Relaxed structures from a DFT study of the etch step (*N)2SiF2 + HF(g) + HF(g) → (*N)SiF3 + *NH + HF(g) (HF breaking the Si-N back bond, with a second HF as the proton's relay; once the site has reacted with 1 HF; the site also has a dative bond to *NH2) on β-Si3N4(0001) with 6.0 OH and 6.0 NH per nm²

They can include metastable forms, forms that only their symmetry keeps from distorting, and reference structures, such as a clean host or a free molecule. Many lattices were held, and may come from another functional. Learned potentials proposed many of the starting structures, and made any amorphous part.

A slab (4 F, 38 H, 60 N, 8 O and 45 Si atoms), relaxed in r2SCAN+rVV10 with the first 60 atoms held:
155
Lattice="13.1581 0 0 -6.5791 11.3953 0 0 0 27.5" pbc="T T F"
H 10.907 0.976 6
H 6.859 1.361 6
H 1.971 1.461 6
H 4.328 4.775 6
H 0.28 5.159 6
H 8.55 5.26 6
H -2.251 8.573 6
H 6.859 8.958 6
H 1.971 9.058 6
H 4.546 1.866 6.36
H -0.657 2.727 6.36
H 9.269 3.005 6.359
H -2.033 5.664 6.36
H 5.922 6.525 6.36
H 2.689 6.803 6.359
H 4.546 9.463 6.36
H -0.657 10.323 6.36
H -3.89 10.602 6.359
N 8.772 0 7.197
Si 10.487 0.212 7.197
Si 7.731 1.379 7.197
Si 1.52 2.207 7.197
N -0.203 2.392 7.197
N 4.609 2.426 7.197
N 8.752 2.779 7.197
N 2.193 3.798 7.197
Si 3.908 4.011 7.197
Si 1.152 5.177 7.197
Si 8.099 6.006 7.197
N -1.97 6.225 7.197
N 6.376 6.191 7.197
N 2.173 6.577 7.197
N -4.386 7.597 7.197
Si -2.672 7.809 7.197
Si 7.731 8.975 7.197
Si 1.52 9.804 7.197
N -0.203 9.989 7.197
N 4.609 10.023 7.197
N -4.406 10.375 7.197
N 4.386 0 8.649
N 10.985 1.02 8.649
N 1.97 1.372 8.649
N 6.783 1.406 8.649
Si 5.059 1.591 8.649
Si -1.152 2.42 8.649
Si 9.251 3.586 8.649
N -2.193 3.799 8.649
N 4.406 4.818 8.649
N 0.203 5.205 8.649
N 8.549 5.171 8.649
Si -1.52 5.389 8.649
Si 5.427 6.218 8.649
Si 2.672 7.384 8.649
N 4.386 7.597 8.649
N -2.173 8.617 8.649
N 1.97 8.969 8.649
N 6.782 9.003 8.649
Si 5.059 9.188 8.649
Si -1.152 10.017 8.649
Si -3.908 11.183 8.649
Si 10.495 0.19 10.096
Si 7.751 1.378 10.088
Si 1.497 2.18 10.146
N -0.227 2.405 10.095
N 4.616 2.416 10.094
N 8.766 2.784 10.09
N 2.19 3.772 10.142
Si 3.908 3.999 10.095
Si 1.163 5.172 10.097
Si 8.081 6.014 10.095
N -1.957 6.216 10.092
N 6.357 6.196 10.095
N 2.183 6.577 10.094
N -4.38 7.598 10.114
Si -2.661 7.803 10.1
Si 7.743 8.989 10.103
Si 1.5 9.799 10.098
N -0.22 10.002 10.095
N 4.633 10.01 10.105
N -4.387 10.396 10.104
N 2.201 11.384 10.112
N 6.825 1.421 11.536
Si 5.117 1.615 11.549
Si -1.232 2.445 11.486
N 4.391 4.816 11.535
N 8.491 5.165 11.543
N -2.139 8.587 11.545
N 1.921 8.955 11.545
N 4.414 0.036 11.641
N 10.977 1.013 11.553
Si 9.214 3.61 11.551
N 10.932 3.829 11.621
N 0.222 5.191 11.552
Si -1.501 5.407 11.553
Si 5.411 6.208 11.556
Si 2.667 7.398 11.555
N 4.384 7.595 11.646
N 6.806 8.997 11.555
Si 5.087 9.176 11.575
Si -1.163 10.011 11.562
Si -3.87 11.187 11.582
N 1.808 1.311 11.653
H 0.605 0.402 12.276
N 4.683 2.519 12.938
N 4.487 10.004 12.942
N -4.272 10.197 12.897
Si 10.456 0.189 13.003
Si 7.736 1.353 13.01
N -0.254 2.554 12.965
N 8.764 2.725 12.958
Si 3.902 4.032 13.005
Si 1.179 5.148 13.014
Si 8.1 5.995 13.019
N -2.004 6.245 12.962
N 6.398 6.214 12.971
N 2.19 6.519 12.961
Si -2.694 7.829 13.018
Si 7.763 8.935 13.017
Si 1.527 9.802 13.012
N -0.173 10.018 12.969
F 0.064 0.105 13.051
N 8.776 7.551 13.13
N 2.18 11.385 13.128
N 2.202 3.767 13.179
Si 1.563 2.173 13.329
H -0.424 3.459 13.428
H -0.778 1.93 13.605
H 4.29 1.879 13.624
H 9.516 2.68 13.644
H -2.488 5.626 13.616
H 2.957 6.444 13.631
H 6.091 6.929 13.633
H -0.485 10.716 13.645
H 4.114 9.377 13.651
H -3.734 10.382 13.735
F 2.715 1.187 13.977
H -0.569 5.756 14.18
O 10.952 1.115 14.274
O 6.78 1.322 14.333
H 6.108 2.019 14.315
H 8.4 4.21 14.261
O 4.33 4.91 14.315
O 0.157 5.112 14.288
H 5.25 5.218 14.252
O 8.618 5.154 14.319
H 1.83 8.034 14.28
O -2.21 8.632 14.349
H -1.296 8.949 14.276
O 6.825 8.897 14.349
O 2.033 8.981 14.329
H 6.438 9.734 14.635
F 0.923 2.112 14.922
H 11.427 0.668 14.998
H 0.31 0.83 15.561
F 12.907 0.101 15.835

A slab (4 F, 38 H, 60 N, 8 O and 45 Si atoms), relaxed in r2SCAN+rVV10 with the first 60 atoms held:
155
Lattice="13.1581 0 0 -6.5791 11.3953 0 0 0 27.5" pbc="T T F"
H 10.907 0.976 6
H 6.859 1.361 6
H 1.971 1.461 6
H 4.328 4.775 6
H 0.28 5.159 6
H 8.55 5.26 6
H -2.251 8.573 6
H 6.859 8.958 6
H 1.971 9.058 6
H 4.546 1.866 6.36
H -0.657 2.727 6.36
H 9.269 3.005 6.359
H -2.033 5.664 6.36
H 5.922 6.525 6.36
H 2.689 6.803 6.359
H 4.546 9.463 6.36
H -0.657 10.323 6.36
H -3.89 10.602 6.359
N 8.772 0 7.197
Si 10.487 0.212 7.197
Si 7.731 1.379 7.197
Si 1.52 2.207 7.197
N -0.203 2.392 7.197
N 4.609 2.426 7.197
N 8.752 2.779 7.197
N 2.193 3.798 7.197
Si 3.908 4.011 7.197
Si 1.152 5.177 7.197
Si 8.099 6.006 7.197
N -1.97 6.225 7.197
N 6.376 6.191 7.197
N 2.173 6.577 7.197
N -4.386 7.597 7.197
Si -2.672 7.809 7.197
Si 7.731 8.975 7.197
Si 1.52 9.804 7.197
N -0.203 9.989 7.197
N 4.609 10.023 7.197
N -4.406 10.375 7.197
N 4.386 0 8.649
N 10.985 1.02 8.649
N 1.97 1.372 8.649
N 6.783 1.406 8.649
Si 5.059 1.591 8.649
Si -1.152 2.42 8.649
Si 9.251 3.586 8.649
N -2.193 3.799 8.649
N 4.406 4.818 8.649
N 0.203 5.205 8.649
N 8.549 5.171 8.649
Si -1.52 5.389 8.649
Si 5.427 6.218 8.649
Si 2.672 7.384 8.649
N 4.386 7.597 8.649
N -2.173 8.617 8.649
N 1.97 8.969 8.649
N 6.782 9.003 8.649
Si 5.059 9.188 8.649
Si -1.152 10.017 8.649
Si -3.908 11.183 8.649
N 8.767 0.004 10.105
Si 10.487 0.2 10.094
Si 7.739 1.395 10.094
Si 1.498 2.21 10.097
N -0.225 2.402 10.095
N 4.626 2.419 10.091
N 8.765 2.795 10.101
Si 3.915 3.997 10.107
Si 1.162 5.191 10.108
Si 8.085 6.004 10.097
N -1.946 6.206 10.107
N 6.356 6.188 10.1
N 2.187 6.592 10.098
N -4.382 7.588 10.115
Si -2.66 7.791 10.099
Si 7.745 8.98 10.097
Si 1.504 9.814 10.09
N -0.219 9.99 10.097
N 4.62 10.011 10.1
N -4.379 10.368 10.094
N 2.195 3.801 10.174
N 10.969 1.003 11.542
N 2.002 1.331 11.456
N 6.791 1.438 11.541
Si 5.069 1.571 11.541
N 8.527 5.174 11.547
Si 2.672 7.425 11.547
N 1.949 8.986 11.537
Si -1.168 2.398 11.56
Si 9.249 3.604 11.564
N 4.4 4.809 11.57
N 0.241 5.209 11.577
Si -1.491 5.378 11.574
Si 5.416 6.225 11.562
N -2.155 8.583 11.55
N 6.812 9.02 11.552
Si 5.095 9.205 11.57
Si -1.153 9.987 11.566
Si -3.897 11.173 11.56
N -2.189 3.799 11.663
N 4.392 7.616 11.659
N -2.175 11.375 11.665
H 2.077 1.933 12.271
N -0.174 2.432 12.941
N 4.509 2.431 12.918
N 2.181 6.558 12.942
Si 10.452 0.23 13.01
Si 7.718 1.364 13.005
N 8.75 2.738 12.972
Si 8.129 6.033 13.004
N -2.009 6.239 12.977
N 6.427 6.244 12.956
Si -2.68 7.826 13.023
Si 7.745 8.977 13.025
Si 1.543 9.816 13.007
N -0.161 9.991 12.974
N 4.589 10.073 12.969
N -4.428 10.37 12.978
N 8.752 0.005 13.102
Si 3.971 4.044 13.061
Si 1.151 5.193 13.055
N -4.374 7.609 13.13
H 0.297 1.569 13.181
H 4.104 1.806 13.608
H 9.512 2.653 13.646
N 2.288 3.964 13.577
H -2.495 5.619 13.627
H 2.943 6.506 13.617
H 6.121 6.957 13.621
H -0.472 10.704 13.636
H 4.202 9.447 13.675
H -3.76 10.41 13.745
H -0.644 2.802 13.757
H 8.45 4.244 14.224
H 5.514 5.153 14.182
H -0.613 5.799 14.226
O 10.828 1.093 14.344
O 6.74 1.313 14.315
H 6.036 1.978 14.3
O 4.612 4.817 14.348
O 8.634 5.195 14.312
H 1.851 8.074 14.308
O -2.215 8.672 14.336
O 6.786 8.871 14.343
H -1.297 8.981 14.26
O 2.085 9.014 14.323
O 0.167 5.228 14.355
H 6.211 9.635 14.471
H 11.644 0.853 14.806
Si 2.137 3.513 15.199
F 0.036 0.312 15.517
F 3.211 2.384 15.512
F 0.777 2.761 15.594
H 0.426 1.148 15.7
F 2.302 4.632 16.28

A slab (4 F, 38 H, 60 N, 8 O and 45 Si atoms), relaxed in r2SCAN+rVV10 with the first 60 atoms held:
155
Lattice="13.1581 0 0 -6.5791 11.3953 0 0 0 27.5" pbc="T T F"
H 10.907 0.976 6
H 6.859 1.361 6
H 1.971 1.461 6
H 4.328 4.775 6
H 0.28 5.159 6
H 8.55 5.26 6
H -2.251 8.573 6
H 6.859 8.958 6
H 1.971 9.058 6
H 4.546 1.866 6.36
H -0.657 2.727 6.36
H 9.269 3.005 6.359
H -2.033 5.664 6.36
H 5.922 6.525 6.36
H 2.689 6.803 6.359
H 4.546 9.463 6.36
H -0.657 10.323 6.36
H -3.89 10.602 6.359
N 8.772 0 7.197
Si 10.487 0.212 7.197
Si 7.731 1.379 7.197
Si 1.52 2.207 7.197
N -0.203 2.392 7.197
N 4.609 2.426 7.197
N 8.752 2.779 7.197
N 2.193 3.798 7.197
Si 3.908 4.011 7.197
Si 1.152 5.177 7.197
Si 8.099 6.006 7.197
N -1.97 6.225 7.197
N 6.376 6.191 7.197
N 2.173 6.577 7.197
N -4.386 7.597 7.197
Si -2.672 7.809 7.197
Si 7.731 8.975 7.197
Si 1.52 9.804 7.197
N -0.203 9.989 7.197
N 4.609 10.023 7.197
N -4.406 10.375 7.197
N 4.386 0 8.649
N 10.985 1.02 8.649
N 1.97 1.372 8.649
N 6.783 1.406 8.649
Si 5.059 1.591 8.649
Si -1.152 2.42 8.649
Si 9.251 3.586 8.649
N -2.193 3.799 8.649
N 4.406 4.818 8.649
N 0.203 5.205 8.649
N 8.549 5.171 8.649
Si -1.52 5.389 8.649
Si 5.427 6.218 8.649
Si 2.672 7.384 8.649
N 4.386 7.597 8.649
N -2.173 8.617 8.649
N 1.97 8.969 8.649
N 6.782 9.003 8.649
Si 5.059 9.188 8.649
Si -1.152 10.017 8.649
Si -3.908 11.183 8.649
N 8.765 0.004 10.104
Si 10.483 0.2 10.094
Si 7.737 1.395 10.096
Si 1.499 2.21 10.095
N -0.225 2.404 10.096
N 4.622 2.418 10.093
N 8.765 2.793 10.1
Si 3.914 3.998 10.108
Si 1.162 5.192 10.113
Si 8.086 6.003 10.096
N -1.944 6.206 10.107
N 6.357 6.184 10.098
N 2.189 6.591 10.097
N -4.38 7.586 10.111
Si -2.659 7.791 10.098
Si 7.747 8.978 10.094
Si 1.503 9.812 10.092
N -0.22 9.993 10.098
N 4.621 10.015 10.098
N -4.378 10.367 10.095
N 2.194 3.8 10.172
N 10.961 1.008 11.541
N 1.991 1.325 11.456
N 6.788 1.441 11.544
Si 5.065 1.579 11.548
N 8.528 5.172 11.544
Si 2.684 7.426 11.543
N -2.155 8.589 11.547
N 1.95 8.982 11.538
N 6.815 9.016 11.548
Si -1.173 2.4 11.554
Si 9.25 3.603 11.563
N 4.398 4.806 11.572
N 0.244 5.217 11.587
Si -1.487 5.38 11.574
Si 5.417 6.222 11.559
N 4.402 7.618 11.648
Si 5.099 9.208 11.566
Si -1.152 9.993 11.567
Si -3.901 11.17 11.564
N -2.187 3.801 11.664
N -2.18 11.38 11.677
H 2.066 1.927 12.268
N 4.502 2.44 12.936
N 2.223 6.549 12.935
Si 10.452 0.228 13.011
Si 7.718 1.363 13.007
N -0.188 2.396 12.955
N 8.75 2.738 12.97
Si 8.133 6.028 13.001
N -2.013 6.242 12.972
N 6.432 6.247 12.95
Si -2.68 7.827 13.016
Si 7.741 8.963 13.018
Si 1.549 9.812 13.011
N -0.158 9.993 12.972
N 4.594 10.083 12.952
N -4.434 10.363 12.988
N 8.752 0.005 13.11
H 0.221 1.486 13.141
Si 3.951 4.06 13.072
Si 1.151 5.225 13.075
N -4.371 7.603 13.116
H 4.074 1.783 13.581
H 9.508 2.658 13.649
N 2.255 3.949 13.554
H -2.491 5.622 13.629
H 2.98 6.505 13.615
H 6.123 6.955 13.618
H -0.465 10.706 13.635
H 4.316 9.466 13.712
H -3.722 10.359 13.716
H -0.72 2.691 13.765
H 5.493 5.195 14.134
H 8.444 4.249 14.241
H -0.623 5.902 14.158
O 6.733 1.324 14.31
H 6.026 1.986 14.266
O 4.595 4.861 14.331
O 8.639 5.199 14.312
H 1.851 8.063 14.304
O -2.222 8.681 14.326
O 6.783 8.835 14.336
H -1.302 8.987 14.255
O 2.076 9.005 14.327
O 10.825 1.085 14.354
O 0.17 5.366 14.359
F 2.21 1.482 14.659
H 6.405 9.662 14.658
H 11.669 0.9 14.786
Si 1.941 3.058 14.95
H 0.957 0.384 15.077
F 0.106 0.074 15.333
F 0.516 3.032 15.604
F 2.954 3.352 16.112

A slab (4 F, 38 H, 60 N, 8 O and 45 Si atoms), relaxed in r2SCAN+rVV10 with the first 60 atoms held:
155
Lattice="13.1581 0 0 -6.5791 11.3953 0 0 0 27.5" pbc="T T F"
H 10.907 0.976 6
H 6.859 1.361 6
H 1.971 1.461 6
H 4.328 4.775 6
H 0.28 5.159 6
H 8.55 5.26 6
H -2.251 8.573 6
H 6.859 8.958 6
H 1.971 9.058 6
H 4.546 1.866 6.36
H -0.657 2.727 6.36
H 9.269 3.005 6.359
H -2.033 5.664 6.36
H 5.922 6.525 6.36
H 2.689 6.803 6.359
H 4.546 9.463 6.36
H -0.657 10.323 6.36
H -3.89 10.602 6.359
N 8.772 0 7.197
Si 10.487 0.212 7.197
Si 7.731 1.379 7.197
Si 1.52 2.207 7.197
N -0.203 2.392 7.197
N 4.609 2.426 7.197
N 8.752 2.779 7.197
N 2.193 3.798 7.197
Si 3.908 4.011 7.197
Si 1.152 5.177 7.197
Si 8.099 6.006 7.197
N -1.97 6.225 7.197
N 6.376 6.191 7.197
N 2.173 6.577 7.197
N -4.386 7.597 7.197
Si -2.672 7.809 7.197
Si 7.731 8.975 7.197
Si 1.52 9.804 7.197
N -0.203 9.989 7.197
N 4.609 10.023 7.197
N -4.406 10.375 7.197
N 4.386 0 8.649
N 10.985 1.02 8.649
N 1.97 1.372 8.649
N 6.783 1.406 8.649
Si 5.059 1.591 8.649
Si -1.152 2.42 8.649
Si 9.251 3.586 8.649
N -2.193 3.799 8.649
N 4.406 4.818 8.649
N 0.203 5.205 8.649
N 8.549 5.171 8.649
Si -1.52 5.389 8.649
Si 5.427 6.218 8.649
Si 2.672 7.384 8.649
N 4.386 7.597 8.649
N -2.173 8.617 8.649
N 1.97 8.969 8.649
N 6.782 9.003 8.649
Si 5.059 9.188 8.649
Si -1.152 10.017 8.649
Si -3.908 11.183 8.649
N 8.771 0.005 10.114
Si 10.492 0.205 10.099
Si 7.738 1.393 10.095
Si 1.491 2.205 10.104
N -0.229 2.406 10.096
N 4.621 2.414 10.093
N 8.76 2.793 10.096
Si 3.912 3.996 10.111
Si 1.163 5.189 10.111
Si 8.081 6.003 10.094
N -1.944 6.211 10.104
N 6.354 6.187 10.101
N 2.19 6.59 10.096
N 8.776 7.587 10.115
Si -2.661 7.791 10.095
Si 7.746 8.977 10.091
Si 1.509 9.813 10.092
N -0.216 9.99 10.095
N 4.624 10.015 10.1
N -4.372 10.361 10.092
N 2.193 3.794 10.175
N 1.962 1.307 11.473
N 6.789 1.432 11.543
Si 5.066 1.575 11.547
N 8.521 5.173 11.542
Si 2.677 7.423 11.546
N -2.159 8.588 11.547
N 1.951 8.984 11.538
N 6.815 9.026 11.55
Si -3.89 11.174 11.548
N 10.975 1.011 11.55
Si -1.165 2.416 11.57
Si 9.247 3.607 11.553
N -2.198 3.811 11.637
N 4.396 4.801 11.577
N 0.245 5.218 11.58
Si -1.484 5.379 11.566
Si 5.411 6.216 11.563
Si 5.092 9.204 11.568
Si -1.146 9.987 11.562
N 4.398 7.614 11.651
N -2.175 11.372 11.663
H 1.937 1.887 12.309
N 4.499 2.423 12.924
N 6.433 6.251 12.948
N 2.198 6.56 12.939
N 4.575 10.073 12.95
Si 10.461 0.232 13.006
Si 7.719 1.365 13.006
N -0.207 2.502 12.959
N 8.749 2.742 12.963
Si 8.129 6.022 13
N -2.005 6.235 12.972
Si -2.67 7.813 13.012
Si 7.741 8.939 13.012
Si 1.55 9.811 13.012
N -0.158 9.993 12.972
N -4.397 10.353 13.003
N 8.757 0.005 13.132
Si 3.95 4.036 13.076
Si 1.157 5.201 13.068
N -4.364 7.597 13.119
H 0.125 1.642 13.384
H 4.067 1.803 13.603
H 9.535 2.632 13.608
N 2.275 3.966 13.586
H -2.483 5.613 13.627
H 2.958 6.505 13.615
H 6.096 6.913 13.646
H -3.608 10.219 13.642
H -0.463 10.714 13.628
H -0.661 3.01 13.709
H 4.293 9.452 13.704
H -5.261 11.238 13.939
H 8.467 4.232 14.206
H 5.538 5.092 14.187
H -0.606 5.874 14.194
H -1.307 9 14.246
O 10.912 1.148 14.293
O 6.741 1.321 14.315
H 6.012 1.961 14.279
O 4.624 4.804 14.349
O 8.635 5.187 14.307
H 1.855 8.065 14.313
O -2.226 8.689 14.314
O 6.794 8.895 14.337
O 2.071 9.01 14.335
O 0.168 5.304 14.356
F 0.697 0.282 14.574
H 6.448 9.757 14.609
H 10.609 0.838 15.152
Si 2.064 3.445 15.201
F 3.104 2.265 15.443
F 0.66 2.856 15.577
F 2.38 4.548 16.274

A slab (4 F, 38 H, 60 N, 8 O and 45 Si atoms), relaxed in r2SCAN+rVV10 with the first 60 atoms held:
155
Lattice="13.1581 0 0 -6.5791 11.3953 0 0 0 27.5" pbc="T T F"
H 10.907 0.976 6
H 6.859 1.361 6
H 1.971 1.461 6
H 4.328 4.775 6
H 0.28 5.159 6
H 8.55 5.26 6
H -2.251 8.573 6
H 6.859 8.958 6
H 1.971 9.058 6
H 4.546 1.866 6.36
H -0.657 2.727 6.36
H 9.269 3.005 6.359
H -2.033 5.664 6.36
H 5.922 6.525 6.36
H 2.689 6.803 6.359
H 4.546 9.463 6.36
H -0.657 10.323 6.36
H -3.89 10.602 6.359
N 8.772 0 7.197
Si 10.487 0.212 7.197
Si 7.731 1.379 7.197
Si 1.52 2.207 7.197
N -0.203 2.392 7.197
N 4.609 2.426 7.197
N 8.752 2.779 7.197
N 2.193 3.798 7.197
Si 3.908 4.011 7.197
Si 1.152 5.177 7.197
Si 8.099 6.006 7.197
N -1.97 6.225 7.197
N 6.376 6.191 7.197
N 2.173 6.577 7.197
N -4.386 7.597 7.197
Si -2.672 7.809 7.197
Si 7.731 8.975 7.197
Si 1.52 9.804 7.197
N -0.203 9.989 7.197
N 4.609 10.023 7.197
N -4.406 10.375 7.197
N 4.386 0 8.649
N 10.985 1.02 8.649
N 1.97 1.372 8.649
N 6.783 1.406 8.649
Si 5.059 1.591 8.649
Si -1.152 2.42 8.649
Si 9.251 3.586 8.649
N -2.193 3.799 8.649
N 4.406 4.818 8.649
N 0.203 5.205 8.649
N 8.549 5.171 8.649
Si -1.52 5.389 8.649
Si 5.427 6.218 8.649
Si 2.672 7.384 8.649
N 4.386 7.597 8.649
N -2.173 8.617 8.649
N 1.97 8.969 8.649
N 6.782 9.003 8.649
Si 5.059 9.188 8.649
Si -1.152 10.017 8.649
Si -3.908 11.183 8.649
Si 10.493 0.184 10.088
Si 7.745 1.376 10.093
Si 1.515 2.192 10.136
N -0.219 2.397 10.093
N 4.623 2.424 10.095
N 8.77 2.78 10.096
N 2.189 3.787 10.113
Si 3.903 4.004 10.092
Si 1.161 5.175 10.092
Si 8.09 6.016 10.093
N -1.955 6.211 10.1
N 6.364 6.193 10.093
N 2.17 6.587 10.095
N -4.381 7.602 10.112
Si -2.663 7.802 10.102
Si 7.743 8.993 10.1
Si 1.495 9.797 10.099
N -0.225 10 10.102
N 4.62 10.003 10.102
N -4.398 10.4 10.107
N 2.201 11.383 10.118
N 6.812 1.391 11.54
Si -1.199 2.411 11.496
N 4.357 4.848 11.522
N 0.219 5.172 11.549
N 8.555 5.184 11.531
N 1.927 8.958 11.55
N 6.792 8.986 11.539
N 11 0.985 11.557
N 1.909 1.381 11.612
Si 5.095 1.611 11.557
Si 9.229 3.608 11.554
Si -1.502 5.391 11.562
Si 5.419 6.208 11.553
Si 2.659 7.39 11.559
N -2.16 8.597 11.551
Si 5.085 9.163 11.559
Si -1.184 10.023 11.565
Si -3.931 11.211 11.592
N 4.38 0.028 11.663
N 10.958 3.796 11.658
N 4.373 7.593 11.654
N 4.733 2.566 12.928
N 6.436 6.171 12.91
N -4.451 10.293 12.932
Si 10.438 0.18 12.981
Si 7.718 1.352 13.013
N -0.199 2.386 12.97
N 8.744 2.724 12.955
Si 3.918 4.055 12.986
Si 1.173 5.121 13.006
Si 8.115 6.006 13.005
N -2.003 6.244 12.968
N 2.166 6.516 12.969
Si -2.69 7.831 13.023
Si 7.717 8.916 13.019
Si 1.509 9.795 13.01
N -0.185 10.019 12.972
N 4.56 10.022 12.964
N 2.215 3.762 13.141
N 8.78 7.574 13.138
N 2.178 11.374 13.131
Si 1.651 2.143 13.227
H -0.397 3.236 13.523
H -0.638 1.685 13.59
H 9.496 2.689 13.64
H -2.491 5.628 13.621
H 2.934 6.439 13.638
H 4.1 9.383 13.614
H 4.479 1.961 13.701
H -0.496 10.714 13.651
H 5.955 6.376 13.779
H -3.906 10.471 13.768
F 2.797 1.199 13.942
H -0.578 5.684 14.188
O 10.988 1.091 14.254
H 8.371 4.242 14.27
O 0.149 5.038 14.279
O 4.33 5.004 14.263
O 8.634 5.174 14.316
H 1.852 8.028 14.259
O -2.218 8.654 14.345
O 6.759 8.895 14.338
H -1.306 8.975 14.269
O 2.044 8.979 14.322
H 6.053 9.554 14.273
O 6.823 1.253 14.374
H 6.239 1.978 14.628
F 1.018 2.124 14.892
H 10.778 0.777 15.139
H 4.497 4.496 15.072
F 4.781 2.834 15.894
H 1.952 2.094 15.971
H 3.937 2.507 16.247
F 2.604 2.114 16.705

A slab (4 F, 38 H, 60 N, 8 O and 45 Si atoms), relaxed in r2SCAN+rVV10 with the first 60 atoms held:
155
Lattice="13.1581 0 0 -6.5791 11.3953 0 0 0 27.5" pbc="T T F"
H 10.907 0.976 6
H 6.859 1.361 6
H 1.971 1.461 6
H 4.328 4.775 6
H 0.28 5.159 6
H 8.55 5.26 6
H -2.251 8.573 6
H 6.859 8.958 6
H 1.971 9.058 6
H 4.546 1.866 6.36
H -0.657 2.727 6.36
H 9.269 3.005 6.359
H -2.033 5.664 6.36
H 5.922 6.525 6.36
H 2.689 6.803 6.359
H 4.546 9.463 6.36
H -0.657 10.323 6.36
H -3.89 10.602 6.359
N 8.772 0 7.197
Si 10.487 0.212 7.197
Si 7.731 1.379 7.197
Si 1.52 2.207 7.197
N -0.203 2.392 7.197
N 4.609 2.426 7.197
N 8.752 2.779 7.197
N 2.193 3.798 7.197
Si 3.908 4.011 7.197
Si 1.152 5.177 7.197
Si 8.099 6.006 7.197
N -1.97 6.225 7.197
N 6.376 6.191 7.197
N 2.173 6.577 7.197
N -4.386 7.597 7.197
Si -2.672 7.809 7.197
Si 7.731 8.975 7.197
Si 1.52 9.804 7.197
N -0.203 9.989 7.197
N 4.609 10.023 7.197
N -4.406 10.375 7.197
N 4.386 0 8.649
N 10.985 1.02 8.649
N 1.97 1.372 8.649
N 6.783 1.406 8.649
Si 5.059 1.591 8.649
Si -1.152 2.42 8.649
Si 9.251 3.586 8.649
N -2.193 3.799 8.649
N 4.406 4.818 8.649
N 0.203 5.205 8.649
N 8.549 5.171 8.649
Si -1.52 5.389 8.649
Si 5.427 6.218 8.649
Si 2.672 7.384 8.649
N 4.386 7.597 8.649
N -2.173 8.617 8.649
N 1.97 8.969 8.649
N 6.782 9.003 8.649
Si 5.059 9.188 8.649
Si -1.152 10.017 8.649
Si -3.908 11.183 8.649
Si 10.49 0.185 10.086
Si 7.744 1.38 10.095
Si 1.523 2.197 10.13
N -0.214 2.395 10.093
N 4.624 2.418 10.097
N 8.773 2.782 10.101
N 2.197 3.79 10.103
Si 3.912 4 10.088
Si 1.164 5.171 10.092
Si 8.087 6.013 10.097
N -1.958 6.211 10.103
N 6.363 6.198 10.092
N 2.17 6.587 10.098
N -4.385 7.599 10.109
Si -2.668 7.804 10.101
Si 7.743 8.993 10.097
Si 1.493 9.8 10.097
N -0.227 9.997 10.103
N 4.615 10.003 10.1
N -4.406 10.406 10.108
N 2.199 11.385 10.114
N 6.811 1.388 11.542
Si -1.195 2.405 11.495
N 4.391 4.837 11.511
N 0.219 5.152 11.549
N 8.532 5.173 11.544
N -2.197 8.621 11.54
N 1.932 8.963 11.545
N 6.787 8.988 11.534
N 11.002 0.982 11.555
N 1.929 1.4 11.609
Si 5.095 1.604 11.561
Si 9.232 3.605 11.567
Si -1.502 5.398 11.569
Si 5.423 6.212 11.553
Si 2.655 7.395 11.56
Si 5.081 9.167 11.554
Si -1.19 10.018 11.565
Si -3.932 11.218 11.591
N 4.378 0.027 11.669
N 10.966 3.791 11.667
N 4.374 7.593 11.663
N 4.723 2.558 12.929
N 6.423 6.196 12.946
N -1.968 6.296 12.928
N -4.467 10.312 12.936
Si 10.435 0.181 12.977
Si 7.712 1.345 13.02
N -0.182 2.351 12.98
N 8.736 2.72 12.963
Si 3.935 4.057 12.979
Si 1.17 5.135 12.99
Si 8.128 6.003 13.022
N 2.148 6.535 12.975
Si -2.694 7.835 13.018
Si 7.72 8.928 13.007
Si 1.506 9.793 13.006
N -0.187 9.999 12.966
N 4.559 10.022 12.964
N 2.239 3.798 13.096
N 8.77 7.582 13.134
N 2.179 11.37 13.117
Si 1.666 2.19 13.208
H -0.421 3.194 13.523
H -0.605 1.632 13.591
H 2.933 6.432 13.624
H 6.093 6.859 13.648
H 4.074 9.386 13.6
H 4.555 1.978 13.743
H 9.469 2.716 13.668
H -0.507 10.676 13.66
H -1.907 5.789 13.805
H -3.912 10.478 13.768
F 2.699 1.205 13.993
H 6.016 9.523 14.232
O 10.991 1.084 14.255
H 8.306 4.258 14.33
O 0.13 5.003 14.267
O 4.271 4.957 14.304
O 8.597 5.179 14.349
H 1.847 8.035 14.26
O -2.249 8.66 14.35
H -1.318 8.921 14.323
O 6.73 8.869 14.309
O 2.051 8.984 14.319
O 6.818 1.198 14.366
H 5.214 5.125 14.43
H 6.301 1.904 14.785
F 1.068 2.421 14.945
H 0.51 4.493 14.996
H 10.751 0.771 15.134
H 2.176 2.541 15.886
F 5.308 2.768 15.953
H 4.37 2.769 16.151
F 2.885 2.718 16.531
